Relaxed structures: P42/mnm MgF2(110) on P63mc CdS(11-20)

5 cells of MgF2(110) on 2 of CdS(11-20), with [1-11] along [1-100]; the film is strained by +2.5% and −3.4% in the plane and +0.0% along its normal. The learned potential PET-MAD placed the film on the substrate, for up to three pairs of terminations. DFT then relaxed up to 6 Å on each side of the interface, with the rest of the substrate held and the rest of the film rigid, and the same atoms of each slab alone.

The interface (36 Cd, 120 F, 60 Mg and 36 S atoms), relaxed in r2SCAN+rVV10:
252
Lattice="0 7.1867 0 -13.5215 0 0 0 0 50.4" pbc="T T F"
S -12.779 2.268 6.575
S -6.018 2.268 6.575
S -9.399 4.918 6.58
S -2.638 4.918 6.58
Cd -10.474 2.802 7.194
Cd -3.713 2.802 7.194
Cd -7.093 4.382 7.194
Cd -0.332 4.382 7.194
Cd -6.769 1.165 8.697
Cd -0.008 1.165 8.697
Cd -10.15 6.02 8.7
Cd -3.39 6.02 8.7
S -9.335 1.238 8.797
S -2.574 1.238 8.797
S -12.716 5.948 8.797
S -5.955 5.948 8.797
S -12.713 2.373 10.818
S -5.952 2.373 10.818
S -9.332 4.813 10.82
S -2.571 4.813 10.82
Cd -10.165 2.417 10.89
Cd -3.404 2.417 10.89
Cd -6.784 4.767 10.89
Cd -0.023 4.767 10.89
Cd -13.519 1.198 12.916
S -9.299 1.198 12.916
Cd -6.758 1.198 12.916
S -2.538 1.198 12.916
S -12.679 5.989 12.916
Cd -10.138 5.989 12.916
S -5.918 5.989 12.916
Cd -3.378 5.989 12.916
S -12.679 2.396 14.99
Cd -10.138 2.396 14.99
S -5.918 2.396 14.99
Cd -3.378 2.396 14.99
Cd -13.519 4.791 14.99
S -9.299 4.791 14.99
Cd -6.758 4.791 14.99
S -2.538 4.791 14.99
Cd -13.519 1.198 17.065
S -9.299 1.198 17.065
Cd -6.758 1.198 17.065
S -2.538 1.198 17.065
S -12.679 5.989 17.065
Cd -10.138 5.989 17.065
S -5.918 5.989 17.065
Cd -3.378 5.989 17.065
Cd -10.195 2.503 19.035
S -5.922 2.411 19.114
Cd -6.732 4.798 19.105
Cd -0.053 4.764 19.108
S -9.286 4.873 19.147
Cd -3.38 2.292 19.174
S -12.727 2.361 19.198
S -2.587 4.703 19.158
S -2.49 0.908 21.139
S -5.807 6.14 21.071
Cd -10.246 6.231 21.081
Cd -6.857 1.257 21.191
S -9.386 1.423 21.177
S -12.759 5.924 21.231
Cd -13.49 1.182 21.366
Cd -3.3 5.684 21.42
Cd -7.078 4.656 22.572
Cd -3.64 2.171 22.904
Cd -10.34 3.022 22.889
S -6.052 2.546 23.165
Cd -0.109 4.557 23.158
S -9.333 5.289 23.188
S -12.654 2.239 23.492
S -2.59 4.35 23.458
F -3.961 0.656 24.832
F -12.127 5.025 24.976
F -1.157 6.46 24.973
F -9.546 3.029 25.084
F -7.2 1.138 25.318
F -7.209 4.517 25.91
F -1.818 1.79 25.986
F -4.526 3.09 26.01
Mg -5.336 1.263 26.1
F -9.862 6.175 26.084
Mg -2.597 7.144 26.083
F -12.596 0.347 26.169
Mg -13.426 2.15 26.191
Mg -2.611 3.609 26.178
F -0.698 3.98 26.244
Mg -10.688 4.34 26.166
Mg -8.05 2.742 26.264
F -3.483 5.378 26.297
Mg -13.414 5.775 26.263
Mg -7.944 6.677 26.302
Mg -5.346 4.813 26.396
F -5.968 6.609 26.422
Mg -10.764 0.76 26.454
F -11.56 2.584 26.484
F -8.971 1.148 26.872
F -3.915 0.733 27.455
F -6.55 2.23 27.496
F -9.303 3.747 27.519
F -12.018 5.105 27.529
F -1.282 6.484 27.522
F 0.001 2.047 28.196
F -2.674 3.503 28.174
F -8.034 6.323 28.229
F -10.884 0.524 28.334
F -5.386 4.82 28.291
F -5.909 0.246 29.441
Mg -3.993 0.651 29.455
F -2.095 1.052 29.542
Mg -12.15 1.374 29.543
F -8.605 1.694 29.483
Mg -6.685 2.102 29.494
Mg -1.304 2.804 29.485
F -11.323 3.127 29.459
Mg -9.406 3.542 29.491
Mg -3.985 4.223 29.539
F -0.504 4.561 29.453
Mg -12.103 4.987 29.498
Mg -6.705 5.669 29.544
F -3.223 5.995 29.47
Mg -1.311 6.405 29.493
Mg -9.404 7.117 29.517
F -4.77 2.468 29.557
F -7.492 3.914 29.564
F -10.19 5.362 29.575
F -12.942 6.8 29.575
F -10.757 0.66 30.798
F -13.461 2.097 30.798
F -2.644 3.535 30.798
F -5.348 4.972 30.798
F -8.052 6.409 30.798
F -3.997 0.661 31.482
F -6.701 2.098 31.482
F -9.405 3.535 31.482
F -12.11 4.973 31.482
F -1.292 6.41 31.482
F -12.668 0.264 32.761
Mg -10.757 0.662 32.761
F -8.845 1.058 32.761
Mg -5.348 1.38 32.761
F -1.851 1.702 32.761
Mg -13.461 2.099 32.761
F -11.549 2.496 32.761
Mg -8.052 2.817 32.761
F -4.555 3.139 32.761
Mg -2.644 3.536 32.761
F -0.732 3.933 32.761
Mg -10.757 4.255 32.761
F -7.259 4.576 32.761
Mg -5.348 4.974 32.761
F -3.437 5.37 32.761
Mg -13.461 5.692 32.761
F -9.964 6.014 32.761
Mg -8.052 6.411 32.761
F -6.141 6.808 32.761
Mg -2.644 7.13 32.761
F -3.996 0.66 34.04
F -6.7 2.097 34.04
F -9.405 3.535 34.04
F -12.109 4.972 34.04
F -1.292 6.409 34.04
F -10.757 0.661 34.724
F -13.462 2.098 34.724
F -2.644 3.535 34.724
F -5.349 4.973 34.724
F -8.053 6.41 34.724
F -5.907 0.264 36.003
Mg -3.996 0.662 36.003
F -2.084 1.058 36.003
Mg -12.109 1.38 36.003
F -8.611 1.702 36.003
Mg -6.7 2.099 36.003
F -4.789 2.496 36.003
Mg -1.291 2.817 36.003
F -11.316 3.139 36.003
Mg -9.404 3.536 36.003
F -7.493 3.933 36.003
Mg -3.996 4.255 36.003
F -0.498 4.576 36.003
Mg -12.109 4.974 36.003
F -10.197 5.37 36.003
Mg -6.7 5.692 36.003
F -3.203 6.014 36.003
Mg -1.291 6.411 36.003
F -12.902 6.808 36.003
Mg -9.404 7.13 36.003
F -10.757 0.66 37.282
F -13.461 2.097 37.282
F -2.644 3.535 37.282
F -5.348 4.972 37.282
F -8.052 6.409 37.282
F -3.997 0.661 37.966
F -6.701 2.098 37.966
F -9.405 3.535 37.966
F -12.11 4.973 37.966
F -1.292 6.41 37.966
Mg -5.348 1.38 39.21
Mg -8.052 2.817 39.21
Mg -10.757 4.254 39.21
Mg -13.461 5.692 39.21
Mg -2.644 7.129 39.21
F -12.671 0.257 39.252
Mg -10.758 0.66 39.298
F -8.844 1.064 39.26
F -1.854 1.695 39.252
Mg -13.462 2.097 39.298
F -11.548 2.501 39.26
F -4.559 3.132 39.252
Mg -2.645 3.535 39.298
F -0.731 3.939 39.26
F -7.263 4.569 39.252
Mg -5.349 4.972 39.298
F -3.435 5.376 39.26
F -9.967 6.007 39.252
Mg -8.054 6.409 39.298
F -6.139 6.813 39.26
F -3.993 0.665 40.505
F -6.697 2.102 40.505
F -9.401 3.539 40.505
F -12.106 4.977 40.505
F -1.288 6.414 40.505
F -10.76 0.653 41.269
F -13.465 2.091 41.269
F -2.647 3.528 41.269
F -5.352 4.965 41.269
F -8.056 6.403 41.269
Mg -3.997 0.658 42.407
Mg -6.701 2.096 42.407
Mg -9.406 3.533 42.407
Mg -12.11 4.971 42.407
Mg -1.293 6.408 42.407
F -5.887 0.301 42.612
F -2.108 1.014 42.638
F -8.591 1.738 42.612
F -4.812 2.451 42.638
F -11.296 3.176 42.612
F -7.517 3.889 42.638
F -0.478 4.613 42.612
F -10.221 5.326 42.638
F -3.183 6.05 42.612
F -12.925 6.763 42.638
Mg -12.108 1.376 42.687
Mg -1.291 2.813 42.687
Mg -3.996 4.25 42.687
Mg -6.7 5.688 42.687
Mg -9.404 7.125 42.687
F -10.752 0.663 43.827
F -13.457 2.1 43.827
F -2.639 3.537 43.827
F -5.344 4.975 43.827
F -8.048 6.412 43.827

The strained slab of P42/mnm MgF2(110) alone (120 F and 60 Mg atoms), relaxed in r2SCAN+rVV10:
180
Lattice="0 7.1867 0 -13.5215 0 0 0 0 32" pbc="T T F"
F -3.998 0.66 6.556
F -6.702 2.098 6.556
F -9.407 3.535 6.556
F -12.111 4.972 6.556
F -1.294 6.41 6.556
Mg -5.351 1.377 7.681
Mg -8.055 2.815 7.681
Mg -10.76 4.252 7.681
Mg -13.464 5.689 7.681
Mg -2.647 7.127 7.681
F -12.649 0.301 7.766
F -8.87 1.016 7.761
F -1.832 1.738 7.766
F -11.574 2.453 7.761
F -4.536 3.176 7.766
F -0.757 3.891 7.761
F -7.241 4.613 7.766
F -3.461 5.328 7.761
F -9.945 6.05 7.766
F -6.166 6.765 7.761
Mg -10.76 0.659 7.965
Mg -13.464 2.096 7.965
Mg -2.647 3.534 7.965
Mg -5.351 4.971 7.965
Mg -8.055 6.408 7.965
F -4 0.657 9.112
F -6.704 2.095 9.112
F -9.408 3.532 9.112
F -12.112 4.97 9.112
F -1.295 6.407 9.112
F -10.758 0.661 9.874
F -13.463 2.098 9.874
F -2.646 3.535 9.874
F -5.35 4.973 9.874
F -8.054 6.41 9.874
F -5.912 0.257 11.125
Mg -3.998 0.66 11.08
F -2.084 1.062 11.123
F -8.617 1.695 11.125
Mg -6.703 2.097 11.08
F -4.789 2.5 11.123
F -11.321 3.132 11.125
Mg -9.407 3.534 11.08
F -7.493 3.937 11.123
F -0.504 4.569 11.125
Mg -12.111 4.972 11.08
F -10.197 5.374 11.123
F -3.208 6.007 11.125
Mg -1.294 6.409 11.08
F -12.902 6.812 11.123
Mg -12.111 1.378 11.169
Mg -1.294 2.816 11.169
Mg -3.998 4.253 11.169
Mg -6.702 5.69 11.169
Mg -9.407 7.128 11.169
F -10.759 0.659 12.415
F -13.463 2.097 12.415
F -2.646 3.534 12.415
F -5.35 4.971 12.415
F -8.055 6.409 12.415
F -3.999 0.66 13.1
F -6.703 2.097 13.1
F -9.408 3.535 13.1
F -12.112 4.972 13.1
F -1.295 6.409 13.1
F -12.67 0.264 14.378
Mg -10.759 0.661 14.379
F -8.848 1.058 14.379
Mg -5.35 1.379 14.379
F -1.853 1.701 14.378
Mg -13.463 2.098 14.379
F -11.552 2.495 14.379
Mg -8.055 2.817 14.379
F -4.557 3.138 14.378
Mg -2.646 3.536 14.379
F -0.735 3.933 14.379
Mg -10.759 4.254 14.379
F -7.262 4.576 14.378
Mg -5.35 4.973 14.379
F -3.439 5.37 14.379
Mg -13.463 5.692 14.379
F -9.966 6.013 14.378
Mg -8.055 6.41 14.379
F -6.143 6.807 14.379
Mg -2.646 7.129 14.379
F -3.998 0.659 15.657
F -6.703 2.097 15.657
F -9.407 3.534 15.657
F -12.111 4.971 15.657
F -1.294 6.409 15.657
F -10.76 0.66 16.342
F -13.464 2.097 16.342
F -2.647 3.535 16.342
F -5.351 4.972 16.342
F -8.055 6.409 16.342
F -5.91 0.264 17.62
Mg -3.998 0.661 17.62
F -2.087 1.058 17.621
Mg -12.111 1.379 17.62
F -8.614 1.701 17.62
Mg -6.702 2.098 17.62
F -4.791 2.495 17.621
Mg -1.294 2.817 17.62
F -11.318 3.138 17.62
Mg -9.407 3.536 17.62
F -7.495 3.933 17.621
Mg -3.998 4.254 17.62
F -0.501 4.576 17.62
Mg -12.111 4.973 17.62
F -10.2 5.37 17.621
Mg -6.702 5.692 17.62
F -3.205 6.013 17.62
Mg -1.294 6.41 17.62
F -12.904 6.807 17.621
Mg -9.407 7.129 17.62
F -10.759 0.659 18.899
F -13.463 2.097 18.899
F -2.646 3.534 18.899
F -5.35 4.971 18.899
F -8.055 6.409 18.899
F -3.999 0.66 19.584
F -6.703 2.097 19.584
F -9.408 3.535 19.584
F -12.112 4.972 19.584
F -1.295 6.409 19.584
Mg -5.35 1.379 20.827
Mg -8.055 2.817 20.827
Mg -10.759 4.254 20.827
Mg -13.463 5.691 20.827
Mg -2.646 7.128 20.827
F -12.674 0.257 20.869
Mg -10.76 0.659 20.916
F -8.846 1.063 20.878
F -1.857 1.694 20.869
Mg -13.465 2.097 20.916
F -11.55 2.501 20.878
F -4.561 3.131 20.869
Mg -2.647 3.534 20.916
F -0.733 3.938 20.878
F -7.265 4.569 20.869
Mg -5.352 4.971 20.916
F -3.437 5.375 20.878
F -9.97 6.006 20.869
Mg -8.056 6.409 20.916
F -6.142 6.813 20.878
F -3.995 0.664 22.122
F -6.699 2.102 22.122
F -9.404 3.539 22.122
F -12.108 4.976 22.122
F -1.291 6.413 22.122
F -10.763 0.653 22.887
F -13.467 2.09 22.887
F -2.65 3.527 22.887
F -5.354 4.965 22.887
F -8.058 6.402 22.887
Mg -3.999 0.658 24.025
Mg -6.704 2.095 24.025
Mg -9.408 3.533 24.025
Mg -12.112 4.97 24.025
Mg -1.295 6.407 24.025
F -5.889 0.3 24.23
F -8.594 1.738 24.23
F -11.298 3.175 24.23
F -0.481 4.612 24.23
F -3.185 6.05 24.23
F -2.11 1.013 24.256
Mg -12.111 1.375 24.304
F -4.815 2.451 24.256
Mg -1.294 2.812 24.304
F -7.519 3.888 24.256
Mg -3.998 4.25 24.304
F -10.223 5.325 24.256
Mg -6.702 5.687 24.304
F -12.928 6.763 24.256
Mg -9.407 7.125 24.304
F -10.755 0.662 25.444
F -13.459 2.099 25.444
F -2.642 3.537 25.444
F -5.346 4.974 25.444
F -8.05 6.411 25.444
